Relaxed structures: amorphous Ge30S32Te20Se18

A learned potential made each cell by melting and quenching, and DFT then relaxed it at 0 K.

A cell of the glass, with its volume free (30 Ge, 32 S, 18 Se and 20 Te atoms), relaxed in r2SCAN+rVV10:
100
Lattice="14.4105 0 0 0 14.4105 0 0 0 14.4105" pbc="T T T"
Se 13.3 12.275 0.03
Se 9.672 0.866 0.218
Se 10.358 6.227 0.192
Ge 9.041 12.986 0.262
S 13.944 6.164 0.424
S 8.215 9.514 0.367
Te 5.434 0.547 0.644
Te 6.519 12.42 0.613
Ge 1.175 7.669 0.668
Ge 7.62 1.869 0.879
Te 3.545 6.701 0.907
S 13.177 2.82 1.106
Te 3.98 9.449 1.191
S 3.388 12.358 1.171
Ge 8.529 5.21 1.28
S 6.926 6.64 1.944
Ge 14.239 4.631 2.008
S 10.261 12.115 1.959
Ge 9.414 10.061 2.185
Se 0.714 13.912 2.548
Se 10.991 8.403 2.745
Te 0.867 9.386 2.696
S 9.695 3.997 2.778
Ge 8.032 2.523 3.154
Te 2.046 4.003 3.2
Ge 2.836 12.936 3.19
S 11.894 0.644 3.342
S 6.18 3.594 3.821
S 13.109 5.432 3.768
Ge 12.883 9.442 3.82
Ge 7.268 7.673 3.916
Se 7.762 9.993 3.889
Ge 13.47 13.69 4.173
S 8.435 0.724 4.426
Te 4.352 0.244 4.469
Se 12.308 11.635 4.636
Te 4.912 8.071 4.946
Se 2.726 11.243 4.894
Ge 0.566 5.133 4.994
Ge 10.549 0.886 5.097
Se 8.667 6.298 5.258
Ge 6.923 4.736 5.596
Se 11.178 2.995 5.962
S 14.139 0.225 6.109
S 1.301 6.96 6.092
Te 12.182 8.147 6.09
Ge 4.232 12.667 6.093
S 6.313 11.894 6.264
Te 4.685 5.759 6.44
S 10.57 13.624 6.598
S 14.386 3.984 6.79
S 7.481 3.138 7.022
Te 10.488 9.937 7.344
Ge 12.678 13.56 7.385
Ge 9.599 3.312 7.678
S 13.65 11.561 7.84
Ge 0.502 5.856 7.926
Te 8.023 8.678 8.034
Ge 6.375 10.705 8.18
Se 3.224 12.814 8.255
Se 10.119 5.381 8.728
Te 13.244 7.617 8.911
Te 4.082 9.644 8.897
S 5.105 1.512 8.96
S 9.637 1.598 9.094
S 13.071 3.278 9.486
S 1.973 5.155 9.493
S 12.483 14.242 9.499
Ge 4.943 13.787 9.607
Te 5.382 7.357 9.815
Ge 13.391 12.262 9.937
S 1.461 1.421 10.018
Te 7.103 12.439 9.982
Ge 0.698 3.514 10.358
Se 7.166 4.327 10.412
Ge 11.601 4.683 10.497
S 12.14 10.676 10.831
Ge 5.858 2.431 10.865
Ge 8.8 2.642 10.882
S 0.846 12.556 11.164
Se 9.026 8.274 11.391
Te 12.756 6.707 11.526
Ge 2.835 1.203 11.738
S 4.083 13.781 11.691
S 7.423 1.149 11.851
Te 6.429 8.419 12.147
Se 4.061 3.147 12.246
Se 10.502 3.498 12.252
S 12.922 0.98 12.433
Se 0.763 4.193 12.626
S 9.784 12.275 12.654
Te 0.962 9.025 12.842
Te 3.603 9.904 12.877
Ge 14.315 13.661 12.858
Ge 11.711 11.237 12.956
Ge 14.227 2.319 13.64
Ge 9.73 8.331 13.618
Se 1.673 0.625 13.887
S 11.741 9.28 13.997
S 7.34 3.88 14.311

A cell of the glass, with its volume free (30 Ge, 32 S, 18 Se and 20 Te atoms), relaxed in r2SCAN+rVV10:
100
Lattice="14.5436 0 0 0 14.5436 0 0 0 14.5436" pbc="T T T"
S 5.387 6.524 0.072
Se 10.598 2.247 0.268
Te 11.41 10.971 0.346
Ge 1.372 3.749 0.521
Ge 9.923 7.157 0.878
Se 0.906 8.332 1.309
S 3.244 3.135 1.557
S 9.629 13.504 1.583
Te 0.079 0.64 1.661
Te 6.686 1.65 1.725
S 2.252 11.9 1.736
Ge 9.213 1.143 1.849
S 14.483 4.598 2.038
S 8.18 8.115 1.969
S 6.617 11.713 1.989
Te 7.194 4.255 2.2
Se 10.813 5.4 2.244
S 4.344 9.022 2.323
Ge 2.254 9.792 2.537
Ge 2.219 1.574 2.793
Ge 8.391 12.465 3.12
S 3.943 0.227 3.232
S 12.363 8.741 3.331
Ge 14.53 7.965 3.534
Ge 5.434 10.55 3.492
Ge 2.812 12.909 3.627
S 10.121 1.97 3.741
S 9.907 10.903 3.704
Ge 1.074 4.562 3.957
Ge 11.674 6.746 3.991
Ge 8.699 9.041 3.954
S 2.788 6.007 4.076
S 1.589 2.544 4.746
Se 1.3 9.641 4.68
S 0.902 13.481 4.654
S 4.192 11.734 4.935
Se 7.542 13.792 4.895
Se 6.69 9.412 5.127
Ge 9.511 0.504 5.33
Te 7.541 5.393 5.385
Te 13.805 5.89 5.441
Te 5.255 3.483 5.457
S 11.356 13.773 5.511
Te 9.803 7.444 5.741
Ge 3.438 5.328 6.156
Ge 1.598 13.842 6.768
Te 12.207 3.731 6.883
Te 12.617 10.467 6.913
S 3.483 0.346 7.177
S 9.191 1.729 7.164
S 4.432 7.057 7.212
Se 1.606 4.509 7.29
Se 8.849 11.501 7.292
Ge 11.008 12.467 7.297
S 1.758 11.722 7.5
S 14.322 0.235 7.695
Ge 6.108 3.106 7.949
Te 7.722 5.142 8.141
Te 7.262 0.807 8.346
S 7.656 8.636 8.968
Ge 2.814 1.68 9.1
Te 0.951 6.646 9.123
Ge 9.362 10.129 9.138
S 4.384 3.531 9.194
Te 11.472 4.837 9.24
Se 11.204 13.847 9.228
Ge 3.533 7.013 9.292
Te 11.84 9.327 9.259
Se 6.057 12.009 9.286
Ge 1.934 12.355 9.597
S 3.967 9.322 9.687
Te 0.304 14.32 10.005
Ge 6.209 9.829 10.183
Ge 4.183 12.902 10.468
Se 4.609 0.632 10.629
S 0.42 3.682 11.04
Se 4.863 5.964 10.982
Se 0.902 10.743 11.02
Te 8.883 3.435 11.171
Ge 12.735 3.636 11.244
S 9.097 11.002 11.202
Ge 10.424 12.812 11.256
Se 0.113 7.616 11.447
Se 12.241 1.348 11.624
Ge 3.013 10.091 11.752
S 8.953 14.194 12.313
Ge 0.207 5.476 12.407
Se 6.674 9.292 12.448
S 4.131 11.866 12.465
Ge 10.068 1.569 12.565
Te 6.554 3.254 12.603
Ge 5.034 7.601 12.71
Te 12.5 12.289 12.781
Se 12.574 4.948 13.263
S 3.042 8.518 13.263
S 8.961 6.212 13.631
S 2.008 5.374 13.715
Se 0.485 1.841 13.996
Te 11.784 8.348 14.034
Ge 7.123 5.123 14.299

A cell of the glass, with its volume free (30 Ge, 32 S, 18 Se and 20 Te atoms), relaxed in r2SCAN+rVV10:
100
Lattice="14.5738 0 0 0 14.5738 0 0 0 14.5738" pbc="T T T"
Ge 2.726 10.969 0.046
Ge 0.495 3.732 0.058
S 1.081 14.418 0.107
Se 4.491 12.511 0.285
Ge 12.195 10.105 0.48
Ge 10.474 13.83 0.817
Se 7.869 13.539 0.856
Ge 8.48 9.331 1.24
Ge 0.067 12.769 1.224
Te 5.747 1.414 1.298
Ge 3.938 3.423 1.297
S 12.066 6.373 1.264
Ge 5.074 8.968 1.278
S 1.317 11.005 1.766
Te 8.671 6.808 1.874
S 14.274 3.564 2.145
Se 11.374 1.205 2.193
Te 5.907 6.623 2.297
Se 7.506 2.877 2.38
S 12.533 9.798 2.639
Ge 4.944 12.098 2.591
S 10.762 12.434 2.732
Ge 13.164 7.651 2.756
Ge 7.361 12.359 2.774
Se 0.927 7.321 2.879
S 4.423 9.971 3.146
S 8.226 10.308 3.201
S 14.296 13.614 3.269
Ge 0.861 4.989 3.379
Ge 12.06 14.019 3.516
Te 3.254 4.087 3.734
S 11.081 4.159 3.717
Se 3.689 13.555 3.961
Ge 7.278 2.651 4.773
S 12.252 7.413 4.764
Te 7.813 13.381 5.094
Ge 12.411 5.229 5.151
S 5.283 1.922 5.392
S 14.523 4.536 5.398
S 7.703 4.794 5.354
Te 0.219 11.218 5.436
Ge 9.779 3.926 5.534
Ge 5.417 14.22 5.493
S 9.127 1.795 5.713
S 11.979 14.188 5.785
Te 10.24 11.122 6.544
Ge 12.635 12.143 6.541
Se 10.191 8.629 6.884
Se 0.06 9.154 6.93
S 11.208 4.83 7.001
Te 0.903 0.426 7.633
Te 4.453 13.43 7.757
S 3.553 8.706 7.885
S 7.058 10.622 7.89
S 4.938 5.444 8.118
Te 13.339 1.996 8.311
Te 13.9 6.356 8.331
Se 8.454 6.294 8.558
S 6.08 2.112 8.664
Ge 1.6 9.521 8.722
S 12.832 12.243 8.791
S 8.399 14.051 8.797
Ge 6.646 12.619 8.902
Ge 9.982 8.004 9.188
S 2.025 11.689 9.253
Ge 0.252 13.075 9.282
Ge 4.237 7.183 9.356
Te 0.242 4.037 9.559
Ge 5.783 4.055 9.695
Ge 7.697 1.287 9.982
S 9.336 2.859 9.962
Ge 7.068 9.867 9.997
Te 2.709 1.888 10.213
Te 12.384 7.756 10.241
Ge 8.102 4.727 10.314
S 9.184 9.493 10.671
Se 2.556 6.316 10.815
Se 5.822 8.043 10.916
S 6.344 11.768 10.961
Te 1.386 8.539 11.118
S 14.301 13.939 11.311
Se 4.141 3.686 11.428
Se 3.495 14.451 11.633
Se 7.138 0.484 12.113
Te 12.329 5.085 12.115
S 1.842 11.382 12.634
Ge 1.506 13.605 12.613
Te 8.391 5.754 12.681
Ge 6.615 2.649 13.303
Te 13.07 2.688 13.403
Se 13.602 8.954 13.539
Te 9.136 3.428 13.896
Ge 13.281 6.638 13.959
Se 0.981 5.955 14.081
Se 9.997 10.066 14.173
Se 12.886 12.26 14.318
S 2.468 2.686 14.352
S 3.369 8.804 14.435
Te 5.061 5.395 14.542
S 6.692 9.685 14.526

A cell of the glass, with its volume free (30 Ge, 32 S, 18 Se and 20 Te atoms), relaxed in r2SCAN+rVV10:
100
Lattice="14.3524 0 0 0 14.3524 0 0 0 14.3524" pbc="T T T"
Te 7.698 3.545 0.144
Te 0.22 12.139 0.169
Ge 7.514 14.025 0.273
Ge 3.108 5.271 0.783
Ge 12.563 0.618 0.94
Se 10.809 5.672 0.936
S 9.553 0.265 0.981
Te 3.2 12.405 1.054
S 5.003 6.413 1.24
Se 5.886 0.32 1.941
Ge 3.927 8.213 1.882
Te 10.832 9.628 2.07
Te 2.435 0.525 2.198
S 13.549 1.928 2.591
S 1.948 5.102 2.65
Ge 10.144 7.171 2.707
Ge 7.202 2.482 2.877
Se 5.539 9.631 2.893
S 7.91 7.024 2.954
S 5.073 3.312 3.061
Te 13.379 9.628 3.147
Ge 3.778 11.163 3.347
Te 1.909 7.552 3.366
Se 8.623 12.644 3.83
S 12.116 13.24 3.866
Ge 6.459 13.583 4.048
Se 10.225 2.005 4.065
Ge 13.734 0.425 4.196
S 12.561 4.564 4.243
S 2.105 10.234 4.341
Se 1.582 13.97 4.406
S 4.699 12.56 4.892
Te 11.235 6.433 4.966
Se 5.049 6.532 5.032
Ge 12.656 11.343 4.985
Ge 5.34 4.162 5.092
Ge 7.398 6.475 5.073
Ge 9.148 0.219 5.173
S 6.974 0.814 5.551
Ge 11.813 2.896 5.585
Se 7.681 4.161 5.62
Se 10.69 10.391 5.942
S 13.469 1.526 6.138
Te 3.49 2.96 6.53
S 8.401 7.799 6.592
S 14.04 8.149 6.598
S 13.963 11.9 6.719
S 10.364 14.183 6.997
Se 5.203 9.296 7.249
Ge 9.819 12.037 7.385
S 10.815 3.481 7.537
Se 0.014 4.521 7.467
S 2.798 6.68 7.459
Te 7.317 11.706 7.61
Ge 14.293 9.968 7.823
Ge 0.679 6.695 8.01
Ge 6.848 7.855 8.223
Ge 3.348 8.571 8.476
S 2.026 10.375 8.542
Te 4.709 1.822 8.719
Ge 12.361 4.625 8.699
Se 6.192 5.665 8.726
Te 3.669 13.644 8.704
S 11.428 6.656 8.836
S 0.82 1.847 9.449
S 12.731 9.888 9.472
Ge 7.861 13.552 9.543
Te 10.044 11.797 10.013
S 7.812 8.742 10.062
S 0.53 7.107 10.188
Ge 12.764 7.775 10.239
Se 0.136 12.405 10.345
Ge 1.618 14.273 10.275
Se 11.743 0.804 10.391
S 3.326 4.577 10.419
Ge 4.736 6.218 10.549
S 3.906 8.295 10.598
S 12.636 4.14 10.885
Ge 13.632 2.144 11.028
Ge 12.268 12.925 11.13
Te 5.934 12.755 11.429
Te 9.096 1.321 11.484
S 9.43 5.595 11.65
Ge 7.823 7.183 11.692
Se 2.449 0.495 12.442
Ge 2.059 4.19 12.358
S 5.944 6.28 12.423
Se 12.467 7.737 12.606
Te 6.531 1.454 12.855
Ge 10.349 6.859 13.25
Te 0.313 1.569 13.412
S 2.079 6.267 13.437
S 8.7 8.361 13.416
Te 11.957 11.854 13.445
Te 7.481 11.725 13.506
Ge 9.793 2.011 13.924
Te 0.868 9.454 13.853
Se 3.675 3.235 14.128
S 11.858 2.69 14.246
Se 3.368 9.519 14.218

A cell of the glass, with its volume free (30 Ge, 32 S, 18 Se and 20 Te atoms), relaxed in r2SCAN+rVV10:
100
Lattice="14.6319 0 0 0 14.6319 0 0 0 14.6319" pbc="T T T"
S 2.642 8.03 0.627
S 2.228 14.593 0.558
S 5.326 1.888 0.712
S 14.152 2.114 0.786
S 14.515 5.816 0.777
Te 13.205 12.958 1.02
Ge 0.457 11.218 1.095
Ge 4.087 3.723 1.163
Se 5.415 12.767 1.202
Ge 12.379 5.95 1.43
S 11.331 3.982 1.487
S 7.978 4.114 1.536
Ge 0.266 0.194 1.626
Ge 0.808 7.565 1.822
Ge 6.948 9.358 1.786
S 8.375 0.508 1.925
S 8.712 7.894 1.935
Ge 6.974 2.228 2.138
Se 5.309 5.609 2.056
Ge 3.321 13.424 2.095
Se 13.988 9.404 2.188
Te 8.567 11.331 2.392
Ge 12.848 2.713 2.502
Ge 3.694 7.288 2.484
S 2.143 11.559 2.553
S 2.593 3.069 2.661
Ge 7.112 13.464 2.726
Se 11.603 0.838 3.346
S 12.133 6.964 3.401
S 1.853 6.915 3.711
Te 5.21 9.031 3.707
S 0.663 0.477 3.803
S 14.092 3.798 4.003
S 3.847 14.322 4.065
Ge 3.837 1.979 4.176
Se 6.196 2.542 4.365
Te 11.159 11.223 4.528
Ge 13.334 14.528 4.717
Ge 12.616 5.272 4.802
Te 13.654 11.964 5.143
Te 7.742 6.873 5.241
Ge 7.132 13.743 5.23
Se 10.82 3.918 5.474
S 6.951 11.601 6.006
S 9.174 14.493 5.961
Se 2.726 2.622 6.143
Se 13.783 6.424 6.48
Ge 9.35 5.376 6.646
S 5.683 0.056 6.664
Se 13.164 1.038 6.774
Te 4.943 3.767 7.162
Te 10.022 10.799 7.169
Te 6.177 6.968 7.49
Ge 5.955 12.737 7.692
S 10.453 6.869 7.918
Ge 9.362 13.318 7.862
Te 8.097 3.495 8
Ge 12.403 5.855 8.344
S 4.026 11.964 8.345
Te 14.609 14.318 8.34
Se 1.595 5.286 8.497
Se 3.144 8.319 8.493
Se 12.166 10.649 8.473
Se 12.412 3.55 8.838
Te 7.092 9.145 9.088
Ge 4.673 9.992 9.269
S 10.827 14.235 9.251
Ge 3.585 4.258 9.377
Ge 12.617 12.885 9.383
Se 7.561 13.115 9.393
S 0.482 10.45 9.934
S 13.247 7.062 10.008
Te 8.453 4.879 10.339
Te 3.073 1.976 10.418
Ge 0.483 5.93 10.493
Ge 2.095 8.993 10.52
Te 4.812 5.881 10.962
Ge 9.895 2.814 11.232
Ge 12.917 3.442 11.196
S 1.404 13.651 11.196
Te 5.638 1.73 11.412
S 12.833 1.189 11.535
Se 3.867 10.211 11.513
S 12.704 12.38 11.607
Ge 0.23 11.797 11.719
S 0.291 4.17 11.841
S 1.434 7.383 11.897
S 11.332 4.28 12.417
Te 0.271 0.643 12.604
Ge 5.249 3.973 12.719
Te 9.751 9.57 12.677
Te 7.411 11.026 12.971
Se 8.45 2.088 13.126
Se 8.181 6.189 13.086
Se 1.142 10.543 13.536
S 3.24 4.141 13.802
Ge 7.48 4.066 13.95
Te 5.745 9.239 14.103
S 11.654 7.288 14.454
Ge 9.457 7.68 14.466

A cell of the glass, with its volume free (30 Ge, 32 S, 18 Se and 20 Te atoms), relaxed in r2SCAN+rVV10:
100
Lattice="14.5332 0 0 0 14.5332 0 0 0 14.5332" pbc="T T T"
S 3.644 6.383 0.042
Se 6.911 0.975 0.067
S 4.525 13.074 0.056
S 14.029 3.295 0.165
Ge 8.333 13.567 0.164
S 11.426 10.632 1.141
Te 4.723 10.924 1.069
Ge 3.533 4.469 1.202
S 10.521 3.776 1.416
Ge 0.344 6.545 1.466
Te 0.454 12.464 1.569
Se 0.943 8.836 1.662
Ge 12.696 4.039 1.802
Te 2.388 1.13 1.985
Se 8.049 12.392 2.238
S 12.913 6.141 2.503
Se 1.681 4.965 2.624
Ge 12.784 11.568 2.631
Se 5.445 4.406 2.667
S 13.38 2.343 3.073
Te 4.666 0.352 3.25
Te 8.564 1.802 3.257
Te 11.817 13.81 3.498
Ge 9.252 13.841 3.699
Ge 0.75 9.394 3.987
Ge 5.076 2.691 4.289
S 13.173 10.119 4.33
Te 2.521 11.207 4.526
S 1.257 7.537 5.14
Ge 13.127 2.535 5.264
Se 11.176 6.616 5.308
Se 5.164 7.979 5.356
Te 7.302 2.446 5.602
S 3.398 3.42 5.626
Se 9.012 9.704 5.691
S 8.382 13.253 5.692
S 14.491 0.834 5.776
S 11.017 2.146 5.837
S 13.98 4.368 6.192
Ge 4.046 9.895 6.182
Se 5.629 11.637 6.525
S 8.001 6.126 6.689
Ge 9.638 7.682 6.751
Ge 12.336 5.581 7.095
Se 11.919 12.817 7.211
Ge 1.229 8.169 7.297
Ge 6.198 7.244 7.373
Ge 7.58 10.552 7.401
Se 3.755 14.4 7.418
Ge 3.661 2.226 7.478
Ge 9.691 13.569 7.489
Ge 13.495 0.019 7.61
S 13.872 9.272 7.694
Ge 11.142 2.44 8.05
S 2.9 9.432 8.069
Se 1.215 5.946 8.207
S 4.572 6.012 8.306
Ge 12.718 7.543 8.539
S 5.602 2.579 8.604
S 10.985 4.574 8.593
S 1.83 2.46 8.719
S 0.465 13.32 8.671
S 10.554 8.153 8.773
Te 9.135 1.122 8.913
Se 8.7 11.974 8.931
S 12.974 1.644 9.026
Ge 2.121 0.243 9.14
Te 6.811 8.915 9.212
Ge 5.545 4.551 9.648
Se 7.841 4.88 10.074
Ge 0.79 6.279 10.511
Te 12.653 11.441 10.555
S 13.382 7.385 10.698
Te 5.676 14.23 10.826
S 2.489 7.508 11.344
S 0.544 4.237 11.423
S 4.217 4.176 11.454
Se 4.622 10.622 11.702
Te 2.542 14.464 11.709
Te 0.313 10.587 12.003
Ge 7.694 6.036 12.144
Se 9.418 7.665 12.053
Te 7.282 1.551 12.191
Se 11.481 4.398 12.222
S 5.912 7.385 12.178
Se 10.808 10.746 12.159
Ge 4.026 6.194 12.374
Te 14.421 0.287 12.569
Ge 5.669 12.486 12.733
Ge 13.662 4.774 13.086
S 7.757 11.924 13.267
Ge 14.117 12.47 13.613
Te 3.16 9.809 13.679
S 8.033 4.548 13.782
S 14.283 6.791 13.829
Ge 11.703 12.049 13.934
Ge 10.219 5.045 14.136
Te 10.683 14.432 14.074
Te 3.277 2.395 14.246
Te 10.29 7.585 14.439
